Relaxed structures from a DFT study of these cases:
- rutile TiO2 with 2 Ca for Ti and 2 O vacancies in 8 formula units; lowest arrangement found, stress-free
- anatase TiO2 with 2 Ca for Ti and 2 O vacancies in 8 formula units; lowest arrangement found, stress-free
- α-PbO2-type TiO2 with 2 Ca for Ti and 2 O vacancies in 8 formula units; lowest arrangement found, stress-free
- brookite TiO2 with 2 Ca for Ti and 2 O vacancies in 8 formula units; lowest arrangement found, stress-free

They can include metastable forms, forms that only their symmetry keeps from distorting, and reference structures, such as a clean host or a free molecule. Many lattices were held, and may come from another functional. Learned potentials proposed many of the starting structures, and made any amorphous part.

A crystal, started in the rutile structure (2 Ca, 14 O and 6 Ti atoms), loosely relaxed in PBEsol with the lattice free:
22
Lattice="5.154 4.8375 0.1006 4.5977 -4.2754 0.0674 -4.9844 -0.3024 -6.2246" pbc="T T T"
O -1.412 -1.887 -6.114
O 1.216 2.018 -5.88
Ti 0.052 3.648 -5.635
O -1.486 0.56 -5.072
O 0.859 -0.837 -4.811
Ti 2.526 2.212 -4.604
Ti 2.252 -2.157 -4.531
O 3.953 0.829 -4.441
O 1.449 3.825 -4.256
O 3.498 -1.617 -3.425
Ca -0.239 0.399 -3.142
O 1.196 -2.878 -3.007
O 1.767 1.457 -3.038
O 3.674 3.198 -3.021
Ti 5.155 0.616 -2.915
Ti 2.735 2.48 -1.771
Ca 2.189 -1.274 -1.576
O 5.837 -0.563 -1.468
O 3.797 0.814 -1.513
O 0.41 -0.086 -0.965
O 3.428 3.147 -0.032
Ti 4.65 -0.161 0.065

A crystal, started in the rutile structure (2 Ca, 14 O and 6 Ti atoms), loosely relaxed in PBEsol with the lattice free:
22
Lattice="4.4637 3.9149 -0.0093 4.9318 -4.3887 0.2212 -4.8365 0.3916 -6.7177" pbc="T T T"
Ti 0.334 -0.432 -6.575
Ti 4.541 -0.168 -6.393
O -1.432 -0.613 -6.252
O 0.9 1.399 -6.328
O 3.409 0.839 -5.15
O 0.649 3.765 -5.134
Ca 2.516 -2.587 -5.05
O 1.101 -0.758 -4.999
Ti 2.042 2.01 -4.994
O 1.123 1.279 -3.463
O 3.032 3.046 -3.354
O 1.031 -2.426 -3.262
O 3.62 -1.725 -3.317
Ti 0.401 -0.697 -3.267
Ti 4.564 -0.248 -3.135
O 3.317 0.634 -2.01
Ti 2.082 1.914 -1.923
O 5.752 -0.677 -1.739
Ca 2.398 -2.322 -1.496
O 0.901 -0.598 -1.477
O 2.992 2.837 -0.412
O 5.595 -2.753 -0.301

A crystal, started in the rutile structure (CaTi3O7), relaxed in PBEsol with the lattice free:
{"group": "Amm2", "cell": {"a": 6.414, "b": 6.119, "c": 7.319}, "sites": [["Ca", "2a", 0, 0, 0.4634], ["O", "2a", 0, 0, 0.1369], ["O", "2a", 0, 0, 0.7985], ["O", "2b", 0.5, 0, 0.8182], ["O", "8f", 0.2917, 0.2137, 0.5146], ["Ti", "2b", 0.5, 0, 0.5747], ["Ti", "4c", 0.22, 0, 0.9637]]}

A crystal, started in the rutile structure (CaTi3O7), relaxed in r2SCAN+rVV10 with the lattice free:
{"group": "Ima2", "cell": {"a": 12.814, "b": 6.097, "c": 7.258}, "sites": [["Ca", "4b", 0.25, 0.5345, 0.9148], ["O", "4a", 0, 0, 0.0555], ["O", "4b", 0.25, 0.0366, 0.7356], ["O", "4b", 0.25, 0.533, 0.5713], ["O", "8c", 0.1009, 0.739, 0.8321], ["O", "8c", 0.1063, 0.1887, 0.385], ["Ti", "4a", 0, 0, 0.3012], ["Ti", "8c", 0.1393, 0.0121, 0.9082]]}

A crystal, started in the rutile structure (CaTi3O7), relaxed in LDA with the lattice free:
{"group": "Amm2", "cell": {"a": 6.36, "b": 6.08, "c": 7.192}, "sites": [["Ca", "2a", 0, 0, 0.4635], ["O", "2a", 0, 0, 0.1384], ["O", "2a", 0, 0, 0.7962], ["O", "2b", 0.5, 0, 0.8212], ["O", "8f", 0.2913, 0.2131, 0.5145], ["Ti", "2b", 0.5, 0, 0.574], ["Ti", "4c", 0.2205, 0, 0.9631]]}

A crystal, started in the columbite structure (2 Ca, 14 O and 6 Ti atoms), loosely relaxed in PBEsol with the lattice free:
22
Lattice="0.0718 -0.4033 5.1629 4.2597 5.1998 -0.3809 -5.2644 6.0336 -0.5149" pbc="T T T"
O -2.084 8.172 0.045
O 1.067 3.249 0.061
O -1.63 5.098 0.234
Ti -2.676 3.573 0.784
O 0.423 7.162 0.756
Ti -1.317 6.769 0.909
Ti -0.284 1.675 0.973
O 3.247 5.264 1.055
Ti 2.183 3.755 1.547
O -3.71 4.618 1.928
O -1.456 2.818 2.053
O 0.96 4.686 2.376
O 1.098 1.998 2.46
O -1.673 6.69 2.704
O -2.051 9.363 2.729
Ca 1.337 6.741 2.838
Ti -0.305 9.87 3.095
Ti -3.057 7.728 3.464
Ca -0.355 3.684 3.773
O 0.575 8.583 3.966
O -4.269 6.36 4.21
O -1.396 1.925 4.836

A crystal, started in the columbite structure (2 Ca, 14 O and 6 Ti atoms), relaxed in PBEsol with the lattice free:
22
Lattice="-0.4883 0.2267 5.2043 4.9041 5.3267 -0.1983 -4.743 5.1914 0.7078" pbc="T T T"
O 1.136 5.702 0.301
Ti 0.133 1.085 0.798
O -1.196 7.23 0.775
Ca 2.697 4.002 0.855
O -0.79 4.451 1.093
O -1.5 1.654 1.262
Ti -0.209 6.141 1.718
O 1.227 2.205 1.79
Ca -2.542 3.494 2.093
O -4.471 4.78 2.595
O 1.135 6.905 2.835
O -1.339 5.707 3.355
O -1.447 8.622 3.624
O -1.649 3.015 4.135
O 0.947 3.63 4.191
Ti -2.808 7.431 4.224
Ti -0.149 9.834 4.185
O 3.266 5.574 4.457
Ti 1.879 7.062 4.523
Ti -0.663 4.509 4.566
O -3.967 6.105 5.119
O 0.86 8.639 5.066

A crystal, started in the columbite structure (2 Ca, 14 O and 6 Ti atoms), loosely relaxed in r2SCAN+rVV10 with the lattice free:
22
Lattice="-0.4881 0.2228 5.2004 4.914 5.3216 -0.2007 -4.7373 5.1719 0.7047" pbc="T T T"
O 1.131 5.697 0.294
Ti 0.127 1.097 0.789
O -1.187 7.215 0.774
Ca 2.705 4.015 0.857
O -0.774 4.431 1.099
O -1.517 1.617 1.278
Ti -0.211 6.128 1.725
O 1.22 2.219 1.775
Ca -2.533 3.487 2.106
O -4.465 4.764 2.579
O 1.134 6.894 2.835
O -1.364 5.682 3.36
O -1.409 8.571 3.604
O -1.611 2.974 4.15
O 0.97 3.643 4.163
Ti -2.794 7.399 4.207
Ti -0.139 9.807 4.167
O 3.276 5.559 4.437
Ti 1.876 7.049 4.526
Ti -0.652 4.488 4.564
O -3.954 6.088 5.106
O 0.891 8.631 5.059

A crystal, started in the columbite structure (2 Ca, 14 O and 6 Ti atoms), loosely relaxed in LDA with the lattice free:
22
Lattice="-0.4875 0.2216 5.1434 4.8688 5.2656 -0.2011 -4.6836 5.108 0.703" pbc="T T T"
O 1.119 5.615 0.309
O -1.175 7.123 0.749
Ti 0.122 1.093 0.763
Ca 2.69 3.958 0.829
O -0.773 4.366 1.111
O -1.516 1.591 1.283
O 1.219 2.209 1.722
Ti -0.209 6.053 1.719
Ca -2.507 3.431 2.104
O -4.398 4.711 2.546
O 1.121 6.826 2.809
O -1.359 5.632 3.337
O -1.385 8.483 3.558
O -1.592 2.931 4.131
O 0.961 3.606 4.104
Ti -2.74 7.311 4.143
Ti -0.115 9.715 4.12
O 3.234 5.499 4.388
Ti -0.635 4.446 4.532
Ti 1.862 6.969 4.492
O -3.926 6.023 5.033
O 0.879 8.534 5.022

A crystal, started in the brookite structure (CaTi3O7), loosely relaxed in PBEsol with the lattice free:
{"group": "P-1", "cell": {"a": 5.372, "b": 5.42, "c": 9.817, "alpha": 88.13, "beta": 85.52, "gamma": 83.25}, "sites": [["Ca", "2i", 0.274, 0.5299, 0.3871], ["O", "2i", 0.0051, 0.6272, 0.7463], ["O", "2i", 0.0403, 0.868, 0.2172], ["O", "2i", 0.0708, 0.2114, 0.5107], ["O", "2i", 0.1796, 0.6404, 0.9971], ["O", "2i", 0.321, 0.1641, 0.0119], ["O", "2i", 0.3976, 0.7563, 0.575], ["O", "2i", 0.4545, 0.3076, 0.7782], ["Ti", "2i", 0.1038, 0.8995, 0.6255], ["Ti", "2i", 0.1321, 0.3869, 0.8613], ["Ti", "2i", 0.3399, 0.8506, 0.0867]]}

A crystal, started in the brookite structure (2 Ca, 14 O and 6 Ti atoms), loosely relaxed in PBEsol with the lattice free:
22
Lattice="0.3788 -0.06 5.1595 -0.2431 5.6174 -0.0635 -9.602 0.4093 -0.6765" pbc="T T T"
O -7.333 5.519 -0.548
O -5.275 4.151 -0.126
O -9.438 1.079 0.315
O -4.594 1.106 0.613
Ti -0.915 4.646 0.822
Ti -6.013 5.539 1.058
Ti -8.158 2.487 1.239
Ca -3.801 3.113 1.329
O -0.043 3.29 1.603
O -7.127 3.742 2.023
O -7.151 1.013 2.058
O -2.079 4.579 2.299
O -5 4.811 2.528
O -9.333 2.205 2.898
O -2.5 2.029 3.007
Ti -1.198 3.165 3.312
O -9.366 5.015 3.48
Ti -8.215 0.971 3.715
Ti -6.292 4.036 3.791
Ca -3.371 5.641 3.863
O -7.124 2.504 4.608
O -1.993 3.906 4.925

A crystal, started in the brookite structure (CaTi3O7), loosely relaxed in PBEsol with the lattice free:
{"group": "P2_1", "cell": {"a": 4.994, "b": 10.45, "c": 5.307, "beta": 95.16}, "sites": [["Ca", "2a", 0.1172, 0.8467, 0.1055], ["O", "2a", 0.0242, 0.0371, 0.2319], ["O", "2a", 0.0707, 0.3049, 0.2902], ["O", "2a", 0.0959, 0.161, 0.7205], ["O", "2a", 0.3841, 0.5267, 0.4544], ["O", "2a", 0.4172, 0.7674, 0.4032], ["O", "2a", 0.4196, 0.7049, 0.8892], ["O", "2a", 0.4516, 0.9531, 0.9319], ["Ti", "2a", 0.1384, 0.6455, 0.6077], ["Ti", "2a", 0.411, 0.3555, 0.3284], ["Ti", "2a", 0.438, 0.1198, 0.8107]]}

A crystal, started in the brookite structure (CaTi3O7), relaxed in PBEsol with the lattice free:
{"group": "P2_1", "cell": {"a": 5.235, "b": 5.39, "c": 10.62, "beta": 101.88}, "sites": [["Ca", "2a", 0.1889, 0.4793, 0.3385], ["O", "2a", 0.0383, 0.1047, 0.971], ["O", "2a", 0.0789, 0.3184, 0.7722], ["O", "2a", 0.2038, 0.8248, 0.7629], ["O", "2a", 0.2757, 0.5235, 0.5489], ["O", "2a", 0.3135, 0.154, 0.2277], ["O", "2a", 0.4447, 0.7029, 0.2316], ["O", "2a", 0.4574, 0.8647, 0.0205], ["Ti", "2a", 0.1647, 0.9083, 0.1161], ["Ti", "2a", 0.3315, 0.0692, 0.8809], ["Ti", "2a", 0.342, 0.5212, 0.7126]]}

A crystal, started in the brookite structure (CaTi3O7), loosely relaxed in r2SCAN+rVV10 with the lattice free:
{"group": "P2_1", "cell": {"a": 5.231, "b": 5.39, "c": 10.644, "beta": 101.91}, "sites": [["Ca", "2a", 0.1927, 0.4774, 0.3397], ["O", "2a", 0.0353, 0.1015, 0.9705], ["O", "2a", 0.0776, 0.3187, 0.7724], ["O", "2a", 0.2005, 0.824, 0.7637], ["O", "2a", 0.2771, 0.529, 0.5497], ["O", "2a", 0.3156, 0.1548, 0.2256], ["O", "2a", 0.4458, 0.7024, 0.2313], ["O", "2a", 0.46, 0.8658, 0.0205], ["Ti", "2a", 0.1644, 0.9073, 0.1158], ["Ti", "2a", 0.331, 0.0679, 0.8809], ["Ti", "2a", 0.3408, 0.5221, 0.7132]]}

A crystal, started in the brookite structure (CaTi3O7), loosely relaxed in LDA with the lattice free:
{"group": "P2_1", "cell": {"a": 5.175, "b": 5.323, "c": 10.561, "beta": 101.93}, "sites": [["Ca", "2a", 0.189, 0.4796, 0.3388], ["O", "2a", 0.0384, 0.1065, 0.9712], ["O", "2a", 0.0772, 0.3164, 0.7711], ["O", "2a", 0.2013, 0.8223, 0.7639], ["O", "2a", 0.2752, 0.5265, 0.5478], ["O", "2a", 0.3141, 0.1568, 0.2274], ["O", "2a", 0.4454, 0.7027, 0.2324], ["O", "2a", 0.4574, 0.8624, 0.0212], ["Ti", "2a", 0.1644, 0.908, 0.1165], ["Ti", "2a", 0.3317, 0.0692, 0.881], ["Ti", "2a", 0.3415, 0.5207, 0.7118]]}
